Relaxed crystal structures

MgGaON (Pca21), relaxed in r2SCANh:
{"group": "Pca2_1", "cell": {"a": 5.592, "b": 6.428, "c": 5.179}, "sites": [["Mg", "4a", 0.0857, 0.1282, 0], ["Ga", "4a", 0.088, 0.6138, 0.0069], ["O", "4a", 0.0743, 0.1311, 0.6135], ["N", "4a", 0.0921, 0.6185, 0.6372]]}

MgGa(CN2)N (P3m1), relaxed in r2SCANh:
{"group": "P3m1", "cell": {"a": 3.261, "c": 7.766}, "sites": [["Ga", "1a", 0, 0, 0], ["N", "1b", "1/3", "2/3", 0.0723], ["Mg", "1b", "1/3", "2/3", 0.3339], ["N", "1a", 0, 0, 0.4386], ["C", "1a", 0, 0, 0.6023], ["N", "1a", 0, 0, 0.7528]]}

Mg2Ga2(CN2)5 (C2/m), relaxed in r2SCANh:
{"group": "C2/m", "cell": {"a": 5.622, "b": 16.149, "c": 5.083, "beta": 114.3}, "sites": [["Mg", "4g", 0, 0.1968, 0], ["Ga", "4g", 0, 0.4047, 0], ["C", "2d", 0.5, 0, 0.5], ["C", "4h", 0.5, 0.1954, 0.5], ["C", "4h", 0.5, 0.393, 0.5], ["N", "4i", 0.4685, 0, 0.2485], ["N", "8j", 0.4238, 0.1958, 0.2382], ["N", "8j", 0.3825, 0.3903, 0.2385]]}

Mg2Ga2(CN2)5 (P-1), relaxed in r2SCANh:
{"group": "P-1", "cell": {"a": 5.979, "b": 8.659, "c": 6.1, "alpha": 111.74, "beta": 108.58, "gamma": 111}, "sites": [["Mg", "2i", 0.2083, 0.4093, 0.0081], ["Ga", "2i", 0.2187, 0.9471, 0.9005], ["N", "2i", 0.5458, 0.097, 0.2478], ["N", "2i", 0.0936, 0.2988, 0.2426], ["N", "2i", 0.9152, 0.925, 0.2536], ["N", "2i", 0.6522, 0.5259, 0.2537], ["N", "2i", 0.2433, 0.681, 0.2575], ["C", "1b", 0, 0, 0.5], ["C", "2i", 0.6443, 0.2106, 0.5006], ["C", "2i", 0.2239, 0.3901, 0.5003]]}

Mg2Ga2(CN2)5 (P-1), relaxed in r2SCANh:
{"group": "P-1", "cell": {"a": 5.92, "b": 10.876, "c": 5.189, "alpha": 110.4, "beta": 97.96, "gamma": 119.55}, "sites": [["Mg", "2i", 0.2148, 0.4584, 0.0372], ["Ga", "2i", 0.1975, 0.9414, 0.9666], ["N", "2i", 0.5616, 0.0905, 0.2741], ["N", "2i", 0.0711, 0.2836, 0.1737], ["N", "2i", 0.9833, -0.0001, 0.2629], ["N", "2i", 0.6407, 0.5794, 0.3016], ["N", "2i", 0.2111, 0.6565, 0.2682], ["C", "1b", 0, 0, 0.5], ["C", "2i", 0.6679, 0.2189, 0.5074], ["C", "2i", 0.2184, 0.3523, 0.4403]]}

Mg2Ga2(CN2)5 (P1), relaxed in r2SCANh:
{"group": "P1", "cell": {"a": 5.931, "b": 10.753, "c": 5.193, "alpha": 111.61, "beta": 96.75, "gamma": 118.73}, "sites": [["Ga", "1a", 0.1975, 0.9434, 0.9666], ["Mg", "1a", 0.8105, 0.0566, 0.0047], ["Ga", "1a", 0.2073, 0.4631, 0.0346], ["Mg", "1a", 0.7721, 0.5389, 0.9411], ["N", "1a", 0.5626, 0.0922, 0.2607], ["N", "1a", 0.4173, 0.8895, 0.6894], ["N", "1a", 0.0928, 0.3128, 0.1888], ["N", "1a", 0.9131, 0.7114, 0.7963], ["N", "1a", 1.0143, 1.0041, 0.2636], ["N", "1a", 0.0444, 0.011, 0.7407], ["N", "1a", 0.6212, 0.5859, 0.2838], ["N", "1a", 0.3374, 0.4206, 0.7093], ["N", "1a", 0.1759, 0.64, 0.2167], ["N", "1a", 0.7964, 0.341, 0.7349], ["C", "1a", 0.0328, 1.0057, 0.4997], ["C", "1a", 0.6706, 0.2159, 0.5004], ["C", "1a", 0.3056, 0.7653, 0.4566], ["C", "1a", 0.2145, 0.3688, 0.4509], ["C", "1a", 0.7631, 0.6497, 0.5396]]}

MgGa(CN2)2F (P-1), relaxed in r2SCANh:
{"group": "P-1", "cell": {"a": 5.383, "b": 8.497, "c": 6.062, "alpha": 115.34, "beta": 107.21, "gamma": 107.15}, "sites": [["Mg", "2i", 0.5961, 0.1949, 1.0017], ["Ga", "2i", 0.2081, 0.408, 1.0133], ["N", "2i", 0.5348, 0.1099, 0.2786], ["N", "2i", 0.0882, 0.3429, 0.2665], ["F", "2i", 0.801, 0.8386, 0.1757], ["N", "2i", 0.6552, 0.5142, 0.2342], ["N", "2i", 0.2297, 0.6867, 0.2119], ["C", "2i", 0.6483, 0.2078, 0.5259], ["C", "2i", 0.2149, 0.4094, 0.5103]]}

Mg2Ga2(CN2)5 (P-1), relaxed in r2SCANh:
{"group": "P-1", "cell": {"a": 5.648, "b": 8.526, "c": 5.974, "alpha": 113.94, "beta": 108.47, "gamma": 109.59}, "sites": [["Ga", "2i", 0.5869, 0.1967, -0.0016], ["Mg", "2i", 0.2013, 0.3961, -0.0002], ["N", "2i", 0.5025, 0.0944, 0.24], ["N", "2i", 0.0344, 0.3182, 0.2413], ["N", "2i", 0.8189, 0.875, 0.2441], ["N", "2i", 0.6565, 0.4847, 0.2361], ["N", "2i", 0.2694, 0.7052, 0.2389], ["C", "1b", 0, 0, 0.5], ["C", "2i", 0.6122, 0.194, 0.4994], ["C", "2i", 0.1851, 0.4133, 0.4991]]}

MgGa(CN2)2(OH) (P1), relaxed in r2SCANh:
{"group": "P1", "cell": {"a": 5.441, "b": 8.518, "c": 6.056, "alpha": 115.5, "beta": 106.81, "gamma": 108.44}, "sites": [["Mg", "1a", 0.5961, 0.1949, 0], ["Mg", "1a", 0.4199, 0.8027, -0.001], ["Ga", "1a", 0.2072, 0.3976, 0.001], ["Ga", "1a", 0.8082, 0.5996, 0.9955], ["N", "1a", 0.5263, 0.1064, 0.2717], ["N", "1a", 0.4942, 0.8918, 0.7256], ["N", "1a", 0.0849, 0.3367, 0.2615], ["N", "1a", 0.9308, 0.6585, 0.7347], ["N", "1a", 0.6558, 0.5052, 0.2311], ["N", "1a", 0.3536, 0.4817, 0.7629], ["N", "1a", 0.2426, 0.681, 0.2118], ["N", "1a", 0.7686, 0.3129, 0.7852], ["C", "1a", 0.6428, 0.2066, 0.5214], ["C", "1a", 0.3724, 0.789, 0.4751], ["C", "1a", 0.2178, 0.4043, 0.5062], ["C", "1a", 0.7932, 0.5853, 0.488], ["O", "1a", 0.8238, 0.8471, 0.1896], ["O", "1a", 0.1704, 0.1361, 0.7983], ["H", "1a", 0.9677, 0.948, 0.3877], ["H", "1a", 0.0351, 0.0474, 0.8211]]}

Mg2Ga2(CN2)5 (P-1), relaxed in r2SCANh:
{"group": "P-1", "cell": {"a": 5.477, "b": 8.628, "c": 6.012, "alpha": 115.95, "beta": 107.05, "gamma": 107.7}, "sites": [["Mg", "2i", 0.5969, 0.1951, 0.9976], ["Ga", "2i", 0.2, 0.3985, 0.9957], ["N", "2i", 0.5144, 0.1094, 0.2672], ["N", "2i", 0.083, 0.3379, 0.2581], ["N", "2i", 0.8371, 0.8618, 0.2493], ["N", "2i", 0.6412, 0.4978, 0.2286], ["N", "2i", 0.2325, 0.6794, 0.213], ["C", "1b", 0, 0, 0.5], ["C", "2i", 0.6357, 0.2126, 0.5202], ["C", "2i", 0.2209, 0.416, 0.509]]}

Mg2Ga2(CN2)5 (P-1), relaxed in r2SCANh:
{"group": "P-1", "cell": {"a": 5.519, "b": 8.454, "c": 11.969, "alpha": 114.2, "beta": 106.94, "gamma": 109.01}, "sites": [["Mg", "1a", 0, 0, 0], ["Ga", "2i", 0.6014, 0.2006, -0.0006], ["Ga", "2i", 0.1952, 0.4007, -0.0004], ["Mg", "1b", 0, 0, 0.5], ["Mg", "2i", 0.2014, 0.3993, 0.4991], ["N", "2i", 0.4627, 0.0884, 0.111], ["C", "2i", 0.6137, 0.2037, 0.2442], ["N", "2i", 0.758, 0.316, 0.3676], ["N", "2i", 0.0472, 0.3018, 0.1129], ["C", "2i", 0.1966, 0.3938, 0.2451], ["N", "2i", 0.3382, 0.4734, 0.3675], ["N", "2i", 0.6419, 0.4873, 0.1094], ["C", "2i", 0.7806, 0.5946, 0.2436], ["N", "2i", 0.9042, 0.6927, 0.3673], ["N", "2i", 0.8352, 0.8756, 0.1095], ["C", "2i", 0.9752, 0.9883, 0.2431], ["N", "2i", 0.1025, 0.0951, 0.3669], ["N", "2i", 0.2397, 0.686, 0.1051], ["C", "2i", 0.4001, 0.7935, 0.2414], ["N", "2i", 0.554, 0.8885, 0.3625]]}

Mg2Ga2(CN2)5 (P-1), relaxed in r2SCANh:
{"group": "P-1", "cell": {"a": 5.516, "b": 8.467, "c": 11.481, "alpha": 121.73, "beta": 90.9, "gamma": 108.95}, "sites": [["Mg", "1a", 0, 0, 0], ["Ga", "2i", 0.5973, 0.1967, -0.0045], ["Ga", "2i", 0.1985, 0.405, 0.0054], ["Mg", "1b", 0, 0, 0.5], ["Mg", "2i", 0.1981, 0.3973, 0.4982], ["N", "2i", 0.4, 0.0884, 0.1116], ["C", "2i", 0.437, 0.2039, 0.2441], ["N", "2i", 0.4675, 0.3159, 0.3665], ["N", "2i", 0.9799, 0.302, 0.1127], ["C", "2i", 0.0182, 0.3934, 0.2452], ["N", "2i", 0.0463, 0.4716, 0.3678], ["N", "2i", 0.5722, 0.4878, 0.11], ["C", "2i", 0.6376, 0.595, 0.2441], ["N", "2i", 0.7032, 0.6929, 0.3676], ["N", "2i", 0.7692, 0.8761, 0.1093], ["C", "2i", 0.8359, 0.988, 0.2429], ["N", "2i", 0.9043, 0.0935, 0.3666], ["N", "2i", 0.1825, 0.6859, 0.1044], ["C", "2i", 0.2204, 0.7935, 0.2408], ["N", "2i", 0.2427, 0.8882, 0.3619]]}

MgGa(CN2)2(OH) (Cc), relaxed in r2SCANh:
{"group": "Cc", "cell": {"a": 16.182, "b": 5.446, "c": 11.548, "beta": 125.04}, "sites": [["Mg", "4a", 0.0975, 0.4845, 0], ["Mg", "4a", 0.4037, 0.0068, 0.0018], ["Ga", "4a", 0.1978, -0.0052, -0.0019], ["Ga", "4a", 0.3036, 0.4959, 1.0046], ["N", "4a", 0.0547, 0.3738, 0.1371], ["N", "4a", 0.1698, 0.8207, 0.1312], ["N", "4a", 0.255, 0.3166, 0.117], ["N", "4a", 0.3421, 0.8208, 0.1079], ["N", "4a", 0.4465, 0.8787, 0.3636], ["N", "4a", 0.33, 0.3277, 0.37], ["N", "4a", 0.2404, 0.8228, 0.383], ["N", "4a", 0.1572, 0.3303, 0.3938], ["C", "4a", 0.1043, 0.3486, 0.2619], ["C", "4a", 0.2031, 0.8264, 0.2544], ["C", "4a", 0.2937, 0.3253, 0.2458], ["C", "4a", 0.3959, 0.8468, 0.2391], ["O", "4a", 0.4269, 0.3259, 0.0981], ["O", "4a", 0.0672, 0.8484, 0.3999], ["H", "4a", 0.4761, 0.3496, 0.1987], ["H", "4a", 0.0253, 0.943, 0.4178]]}

Mg2Ga2(CN2)5 (C2/c), relaxed in r2SCANh:
{"group": "C2/c", "cell": {"a": 16.438, "b": 5.489, "c": 11.481, "beta": 125.34}, "sites": [["Mg", "8f", 0.0964, 0.4955, -0.0013], ["Ga", "8f", 0.1973, 0.0007, 0.9937], ["N", "8f", 0.0547, 0.381, 0.1351], ["N", "8f", 0.1705, 0.8309, 0.1292], ["N", "8f", 0.4332, 0.3329, 0.123], ["N", "8f", 0.2511, 0.3193, 0.1142], ["N", "8f", 0.3407, 0.8249, 0.1068], ["C", "4e", 0, 0.8414, 0.25], ["C", "8f", 0.1055, 0.3493, 0.2606], ["C", "8f", 0.2083, 0.8276, 0.2549]]}

MgGa(CN2)2(OH) (P1), relaxed in r2SCANh:
{"group": "P1", "cell": {"a": 5.857, "b": 10.706, "c": 5.331, "alpha": 113.75, "beta": 94.72, "gamma": 119.28}, "sites": [["Ga", "1a", 0.1975, 0.9434, 0.9666], ["Mg", "1a", 0.8236, 0.0612, 0.002], ["Ga", "1a", 0.2036, 0.4687, 0.0315], ["Mg", "1a", 0.7727, 0.5441, 0.9215], ["N", "1a", 0.5603, 0.087, 0.2617], ["N", "1a", 0.4361, 0.9016, 0.6813], ["N", "1a", 0.0959, 0.3254, 0.1966], ["N", "1a", 0.9124, 0.7037, 0.7556], ["N", "1a", 0.6237, 0.5955, 0.2664], ["N", "1a", 0.3285, 0.4207, 0.6995], ["N", "1a", 0.1815, 0.6544, 0.1959], ["N", "1a", 0.7826, 0.3346, 0.7449], ["C", "1a", 0.6633, 0.2097, 0.505], ["C", "1a", 0.3175, 0.779, 0.4417], ["C", "1a", 0.2127, 0.377, 0.451], ["C", "1a", 0.7638, 0.6503, 0.5113], ["O", "1a", -0.0078, -0.0059, 0.2056], ["O", "1a", 0.0806, 0.0282, 0.7751], ["H", "1a", -0.046, -0.0404, 0.3467], ["H", "1a", 0.2314, 0.115, 0.7596]]}

MgGa(CN2)2(OH) (Cc), relaxed in r2SCANh:
{"group": "Cc", "cell": {"a": 15.894, "b": 5.601, "c": 11.563, "beta": 126.13}, "sites": [["Ga", "4a", 0.098, 0.5032, 0], ["Ga", "4a", 0.3963, 0.0112, -0.0077], ["Mg", "4a", 0.1886, 0.0089, -0.0123], ["Mg", "4a", 0.3063, 0.4979, 0.0031], ["N", "4a", 0.0483, 0.3854, 0.1197], ["N", "4a", 0.1569, 0.8075, 0.1153], ["N", "4a", 0.2475, 0.3472, 0.1173], ["N", "4a", 0.3528, 0.8336, 0.1138], ["N", "4a", 0.4456, 0.8733, 0.3718], ["N", "4a", 0.3382, 0.2949, 0.3742], ["N", "4a", 0.2432, 0.8383, 0.3722], ["N", "4a", 0.139, 0.3321, 0.3764], ["C", "4a", 0.0936, 0.3587, 0.2475], ["C", "4a", 0.1982, 0.8224, 0.2422], ["C", "4a", 0.2937, 0.3194, 0.2468], ["C", "4a", 0.399, 0.8541, 0.2429], ["O", "4a", 0.4315, 0.2976, 0.0966], ["O", "4a", 0.0567, 0.7954, 0.394], ["H", "4a", 0.4819, 0.2863, 0.1997], ["H", "4a", 0.0075, 0.8704, 0.4056]]}
